Relaxed point defects in ZnN6 (P21/c)

Each is one defect in a periodic cell, named by the atoms that it adds and removes. Nearby atoms may have rearranged, and its site needn't be the most stable one. Unless it was free, the lattice is the bulk crystal's, which may come from another functional.

Na in place of one Zn atom (N96NaZn15, charge -1), loosely relaxed in r2SCAN+rVV10:
112
Lattice="-6.1083 0 6.7497 -7.6254 0 -6.8129 0 -16.0526 0" pbc="T T T"
Na -7.751 -14.435 -6.101
N -7.33 -3.884 -5.916
N -7.517 -0.71 -5.52
N -7.243 -4.799 -5.232
N -5.685 -12.531 -4.845
N -9.031 -8.592 -4.703
N -5.631 -8.595 -4.684
N -7.18 -5.786 -4.513
N -7.088 -1.168 -4.502
N -9.128 -11.622 -4.196
N -5.676 -11.611 -4.143
Zn -8.91 -6.65 -4.093
Zn -5.461 -6.656 -4.08
N -10.129 -1.523 -3.612
N -6.675 -1.57 -3.493
N -7.793 -14.398 -3.282
N -4.336 -14.482 -3.159
Zn -9.047 -9.532 -2.931
Zn -5.603 -9.53 -2.907
N -5.147 -4.273 -2.367
N -8.745 -4.243 -2.42
N -7.401 -14.866 -2.308
N -10.782 -10.215 -2.264
N -8.946 -7.511 -2.284
N -5.426 -7.513 -2.272
N -10.87 -14.96 -2.212
N -3.94 -14.935 -2.181
N -7.334 -10.167 -2.197
N -3.884 -10.225 -2.242
N -8.634 -3.274 -1.815
N -5.054 -3.289 -1.783
N -12.003 -3.232 -1.841
N -10.679 -11.282 -1.678
N -3.862 -11.274 -1.619
N -7.27 -11.215 -1.574
N -6.979 -15.368 -1.287
N -11.903 -6.887 -1.254
N -10.402 -15.412 -1.188
N -8.489 -7.08 -1.25
N -4.987 -7.074 -1.234
N -1.561 -6.895 -1.215
N -11.929 -2.22 -1.165
N -8.529 -2.245 -1.169
N -5.008 -2.243 -1.158
N -3.52 -15.407 -1.146
N -10.53 -12.274 -1.125
N -1.612 -2.228 -1.112
N -3.835 -12.25 -1.02
N -7.178 -12.181 -0.964
Zn -6.771 -1.299 -1.023
Zn -10.223 -1.321 -0.694
Zn -3.319 -1.318 -0.678
N -8.064 -6.675 -0.259
N -11.467 -6.412 -0.301
N -4.571 -6.662 -0.241
N -1.169 -6.412 -0.248
N -2.28 -9.552 0.14
N -12.638 -9.535 0.097
N -9.21 -9.715 0.286
N -5.715 -9.692 0.285
Zn -6.959 -14.779 0.691
Zn -10.38 -14.62 0.682
Zn -3.531 -14.622 0.729
N -6.604 -3.995 0.681
N -10.017 -3.795 0.956
N -3.172 -3.808 0.972
N -6.74 -0.698 0.974
N -8.623 -13.803 1.079
N -5.296 -13.819 1.133
N -12.2 -9.069 1.052
N -1.857 -9.074 1.096
N -11.866 -13.482 1.179
N -2.116 -13.403 1.208
N -8.775 -9.204 1.218
N -5.3 -9.188 1.23
N -10.211 -0.55 1.181
N -3.261 -0.534 1.196
N -6.5 -4.878 1.404
N -9.919 -4.764 1.561
N -3.075 -4.77 1.588
N -8.522 -12.828 1.802
N -5.197 -12.824 1.826
N -1.86 -12.494 1.938
N -6.307 -1.243 1.967
N -8.309 -8.674 2.206
N -4.851 -8.666 2.23
N -9.848 -5.799 2.205
N -6.424 -5.827 2.172
N -3.001 -5.797 2.243
N -9.752 -1.042 2.19
N -2.872 -1.039 2.226
N -8.403 -11.91 2.481
N -5.041 -11.892 2.478
Zn -8.139 -6.704 2.613
Zn -4.718 -6.694 2.649
N -5.902 -1.765 2.909
N -9.321 -1.514 3.145
N -7.122 -14.824 3.395
N -3.683 -14.53 3.631
Zn -8.268 -9.39 4.102
Zn -4.873 -9.371 4.13
N -7.876 -4.151 4.266
N -4.477 -4.179 4.332
N -6.645 -15.209 4.378
N -6.573 -10.301 4.504
N -8.086 -7.406 4.519
N -4.748 -7.383 4.559
N -7.789 -3.222 4.934
N -6.509 -11.337 5.146
N -6.151 -15.551 5.417
N -6.42 -12.309 5.749
Zn -6.013 -1.328 6.164

Na in place of one Zn atom (N96NaZn15, charge +1), loosely relaxed in r2SCAN+rVV10:
112
Lattice="-6.1083 0 6.7497 -7.6254 0 -6.8129 0 -16.0526 0" pbc="T T T"
N -7.315 -4.33 -6.4
N -7.263 -5.082 -5.538
N -7.162 -15.606 -5.397
N -6.147 -15.156 -5.398
N -6.238 -9.202 -5.433
N -9.369 -12.621 -4.788
N -6.289 -12.385 -4.772
N -7.315 -2.143 -4.715
N -9.267 -8.759 -4.578
N -7.225 -5.894 -4.623
N -5.717 -8.69 -4.464
Zn -8.941 -6.802 -4.195
Zn -5.484 -6.69 -4.12
N -5.767 -11.993 -3.875
N -9.284 -11.864 -3.919
N -6.573 -2.153 -3.888
N -10.041 -1.221 -3.527
N -4.21 -14.811 -3.387
N -8.011 -14.5 -2.986
N -11.163 -14.348 -2.806
Zn -9.189 -9.53 -2.717
Zn -5.748 -9.241 -2.464
N -8.595 -4.219 -2.477
N -3.78 -15.112 -2.353
N -8.922 -7.506 -2.293
N -5.1 -4.165 -2.334
N -7.418 -10.266 -2.209
N -10.988 -10.226 -2.198
N -4.013 -10.197 -2.247
N -5.478 -7.293 -2.192
N -7.433 -14.957 -2.105
N -10.765 -14.877 -1.867
N -8.455 -3.254 -1.877
N -11.871 -3.28 -1.815
N -3.923 -11.301 -1.738
N -4.985 -3.194 -1.741
N -7.296 -11.253 -1.504
N -11.121 -11.191 -1.475
N -3.357 -15.428 -1.279
N -3.844 -12.347 -1.275
N -8.479 -6.987 -1.291
N -6.81 -15.43 -1.169
N -1.702 -7.068 -1.172
N -11.906 -7.028 -1.244
N -5.058 -6.765 -1.184
N -11.847 -2.223 -1.193
N -8.355 -2.206 -1.249
N -1.504 -2.178 -1.123
N -4.911 -2.127 -1.137
N -10.355 -15.456 -0.877
N -7.138 -12.179 -0.846
N -11.255 -12.094 -0.776
Zn -10.1 -1.404 -0.752
Zn -6.678 -1.348 -0.683
Zn -3.194 -1.357 -0.524
N -8.059 -6.497 -0.337
N -1.235 -6.81 -0.155
N -11.435 -6.731 -0.239
N -4.666 -6.258 -0.231
Na -13.357 -13.311 -0.115
N -9.304 -9.515 0.147
N -5.827 -9.38 0.108
N -2.364 -9.843 0.265
N -12.832 -9.701 0.398
N -10.064 -4.029 0.528
Zn -3.259 -14.47 0.556
Zn -6.766 -14.588 0.663
N -6.576 -3.729 0.869
N -8.55 -13.766 1.07
N -5.045 -13.764 1.117
N -1.731 -13.415 1.113
N -8.874 -9.007 1.084
N -5.375 -8.931 1.066
N -3 -3.643 1.147
Zn -9.999 -15.058 1.159
N -2.014 -9.312 1.222
N -9.883 -0.963 1.227
N -6.623 -0.576 1.202
N -3.142 -0.373 1.205
N -9.988 -4.848 1.327
N -6.522 -4.657 1.542
N -8.571 -12.733 1.721
N -5.041 -12.7 1.718
N -2.97 -4.667 1.668
N -8.413 -8.499 2.084
N -4.898 -8.473 2.078
N -9.45 -1.63 2.143
N -9.92 -5.725 2.172
N -2.967 -5.749 2.227
N -6.193 -1.051 2.212
N -8.589 -11.748 2.306
N -5.027 -11.703 2.283
N -6.471 -5.644 2.258
N -2.766 -0.806 2.273
Zn -8.187 -6.547 2.656
Zn -4.731 -6.513 2.682
N -9.05 -2.27 3.009
N -5.764 -1.525 3.177
N -7.043 -14.585 3.366
Zn -8.512 -9.256 3.927
Zn -4.943 -9.273 3.912
N -6.593 -14.989 4.348
N -6.719 -10.029 4.308
N -4.307 -4.264 4.418
N -4.786 -7.356 4.517
N -8.316 -7.349 4.512
N -6.757 -11.183 4.679
N -7.805 -4.381 4.772
N -6.824 -12.28 5.005
N -7.707 -3.321 5.187
Zn -5.903 -1.243 5.298
N -6.124 -15.369 5.402

Na in place of one Zn atom (N96NaZn15, atomic moments summing to 0.7 μB), loosely relaxed in r2SCAN+rVV10:
112
Lattice="-6.1083 0 6.7497 -7.6254 0 -6.8129 0 -16.0526 0" pbc="T T T"
N -7.276 -4.209 -6.261
N -6.96 -15.9 -5.937
N -6.239 -9.176 -5.475
N -7.243 -5.02 -5.454
N -6.41 -12.313 -4.805
N -9.24 -8.745 -4.631
N -7.211 -5.9 -4.603
N -5.728 -8.681 -4.493
N -7.216 -2.01 -4.452
Zn -8.919 -6.795 -4.126
Zn -5.459 -6.683 -4.129
N -5.735 -12.015 -3.975
N -9.291 -11.789 -3.928
N -6.477 -1.842 -3.64
N -9.972 -1.356 -3.566
N -4.392 -14.77 -3.246
N -7.821 -14.475 -2.971
Zn -9.211 -9.691 -2.848
Zn -5.787 -9.24 -2.505
N -8.511 -4.324 -2.422
N -4.987 -4.131 -2.383
N -8.946 -7.609 -2.282
N -3.908 -15.049 -2.237
N -10.699 -14.897 -2.162
N -11.018 -10.26 -2.187
N -7.427 -10.275 -2.205
N -4.053 -10.167 -2.233
N -5.486 -7.292 -2.203
N -7.393 -14.958 -2.02
N -8.364 -3.337 -1.855
N -11.856 -3.221 -1.779
N -4.871 -3.183 -1.751
N -3.99 -11.249 -1.674
N -11.169 -11.255 -1.507
N -7.314 -11.234 -1.455
N -8.5 -7.119 -1.267
N -8.249 -2.274 -1.266
N -10.3 -15.454 -1.162
N -3.394 -15.355 -1.186
N -3.935 -12.271 -1.158
N -11.926 -7.014 -1.223
N -1.681 -6.963 -1.202
N -5.034 -6.787 -1.198
N -11.745 -2.18 -1.151
N -4.809 -2.153 -1.094
N -6.934 -15.468 -1.014
N -1.356 -2.015 -0.974
Zn -9.961 -1.363 -0.867
N -11.326 -12.183 -0.846
N -7.184 -12.123 -0.744
Zn -6.589 -1.371 -0.653
Zn -3.13 -1.239 -0.578
N -8.074 -6.654 -0.302
N -11.448 -6.675 -0.234
N -1.248 -6.635 -0.191
N -4.611 -6.305 -0.245
Na -13.539 -13.466 -0.051
N -5.845 -9.357 0.132
N -2.345 -9.715 0.156
N -9.328 -9.642 0.214
N -12.825 -9.654 0.341
N -9.991 -3.965 0.616
Zn -3.429 -14.497 0.666
N -6.529 -3.844 0.77
Zn -10.315 -14.963 0.855
Zn -6.966 -14.792 0.954
N -8.759 -13.786 1.036
N -1.937 -13.316 1.111
N -1.99 -9.236 1.14
N -8.898 -9.113 1.139
N -5.381 -8.939 1.098
N -2.961 -3.71 1.122
N -9.725 -0.813 1.085
N -12.292 -15.108 1.201
N -5.228 -13.794 1.171
N -6.513 -0.729 1.222
N -3.14 -0.386 1.247
N -9.935 -4.829 1.366
N -6.489 -4.747 1.473
N -5.181 -12.714 1.733
N -2.951 -4.709 1.686
N -8.744 -12.799 1.75
N -1.847 -12.537 2.018
N -8.436 -8.576 2.123
N -4.889 -8.506 2.115
N -9.412 -1.369 2.111
N -9.884 -5.754 2.162
N -6.452 -5.716 2.217
N -6.108 -1.265 2.225
N -5.118 -11.693 2.256
N -2.958 -5.772 2.287
N -2.731 -0.871 2.277
N -8.692 -11.857 2.405
Zn -8.161 -6.625 2.586
Zn -4.72 -6.538 2.717
N -9.111 -1.882 3.098
N -7.291 -14.809 3.199
N -5.727 -1.761 3.191
N -3.46 -14.36 3.71
Zn -8.515 -9.258 4.007
Zn -4.978 -9.297 3.951
N -6.653 -15.085 4.13
N -6.743 -10.097 4.315
N -4.355 -4.197 4.447
N -8.261 -7.325 4.491
N -4.814 -7.375 4.553
N -6.776 -11.259 4.664
N -7.613 -4.119 4.689
N -6.829 -12.362 4.972
N -6.015 -15.293 5.118
N -7.527 -3.105 5.214
Zn -5.723 -1.039 5.919
